Relaxed structures from a DFT study of the reaction TiCpCl3* → Ti(cyclo[CCHCHCHCH])Cl3* + H* on Si-terminated C54-TiSi2(111) precovered with 7.3 CH3 per nm²

They can include metastable forms and reference structures, such as a clean host or a free molecule. Learned potentials proposed many of the starting structures, and made any amorphous part.

A slab (C10H30Si48Ti24), relaxed in rev-vdW-DF2 with the first 30 atoms held:
112
Lattice="11.8869 0 0 -3.2621 11.4608 0 0 0 27.5" pbc="T T F"
Si 0.07 2.651 6
Si 6.014 2.651 6
Si 2.945 6.471 6
Si 8.889 6.471 6
Si -0.123 10.292 6
Si 5.82 10.292 6
Si 3.042 1.896 6.934
Si 8.986 1.896 6.934
Si -0.026 5.716 6.934
Si 5.917 5.716 6.934
Si 2.849 9.536 6.934
Si 8.792 9.536 6.934
Ti 5.072 0.384 7.256
Ti 11.016 0.384 7.256
Ti 2.004 4.204 7.256
Ti 7.947 4.204 7.256
Ti -1.065 8.024 7.256
Ti 4.879 8.024 7.256
Ti -0.968 3.448 8.19
Ti 4.975 3.448 8.19
Ti 1.907 7.269 8.19
Ti 7.85 7.269 8.19
Ti -1.162 11.089 8.19
Ti 4.782 11.089 8.19
Si 1.062 1.936 8.512
Si 7.005 1.936 8.512
Si 3.937 5.757 8.512
Si 9.88 5.757 8.512
Si 0.868 9.577 8.512
Si 6.812 9.577 8.512
Si 9.95 1.216 9.415
Si 6.889 5.016 9.412
Si 3.991 1.193 9.485
Si 0.951 4.971 9.506
Si -2.124 8.807 9.473
Si 3.821 8.834 9.452
Si 8.865 3.455 9.691
Si 5.81 7.27 9.685
Si 2.724 11.085 9.742
Si 8.642 11.054 9.701
Si 2.968 3.408 9.757
Si -0.128 7.217 9.753
Si 2.8 6.487 10.481
Si -0.078 2.687 10.554
Si -0.282 10.302 10.602
Si 5.72 10.383 10.585
Si 5.878 2.628 10.706
Si 8.79 6.497 10.678
Ti 4.859 5.062 10.923
Ti 7.965 1.175 10.989
Ti 1.871 1.097 11.077
Ti 1.789 8.788 11.093
Ti 7.753 8.838 11.071
Ti -1.048 4.965 11.222
Ti 7.744 4.202 11.823
Ti 4.814 0.382 11.866
Ti 10.897 0.419 11.882
Ti -1.197 7.968 11.903
Ti 4.818 8.057 11.885
Ti 2.095 4.158 11.956
Si 9.771 2.695 12.147
Si 6.822 6.498 12.153
Si 3.641 10.332 12.221
Si -2.174 10.318 12.558
Si 4.685 3.283 12.716
Si 0.673 6.293 12.834
Si 3.192 6.37 12.781
Si 6.174 9.909 12.914
Si 0.283 2.496 12.995
Si 0.366 9.699 13.072
Si 3.013 1.811 13.262
Si 9.187 5.697 13.406
C 6.584 0.159 13.674
H 5.595 0.699 13.743
H 7.343 0.96 13.708
H 6.964 3.495 13.909
H -1.77 8.176 13.889
H 10.383 0.599 14.07
H 8.368 8.008 14.14
C 5.887 3.568 14.189
C 9.312 7.452 14.186
C 6.515 11.154 14.324
C -2.306 10.636 14.495
H 5.726 4.572 14.609
H 3.358 11.053 14.619
H 0.462 0.122 14.72
H 8.84 0.077 14.742
C 0.677 6.335 14.773
C 0.136 2.78 14.896
C 0.829 9.634 14.938
H 5.763 2.82 14.988
H -0.732 3.429 15.044
H 9.046 3.678 15.008
H 1.826 9.161 14.971
H 9.02 9.826 14.979
H -1.318 10.67 14.963
C 9.142 4.769 15.095
H 0.812 5.309 15.14
H 1.519 6.933 15.149
H 7.067 10.62 15.108
C 3.109 1.757 15.185
H -0.249 6.736 15.204
H 9.56 7.272 15.246
H 1.014 3.272 15.327
H -0.04 1.844 15.448
H 0.909 10.63 15.393
H 4.059 1.283 15.478
H 0.14 9.025 15.539
H 3.115 2.78 15.589
H 8.25 5.15 15.624
H 2.294 1.2 15.659
H 10.018 5.007 15.72
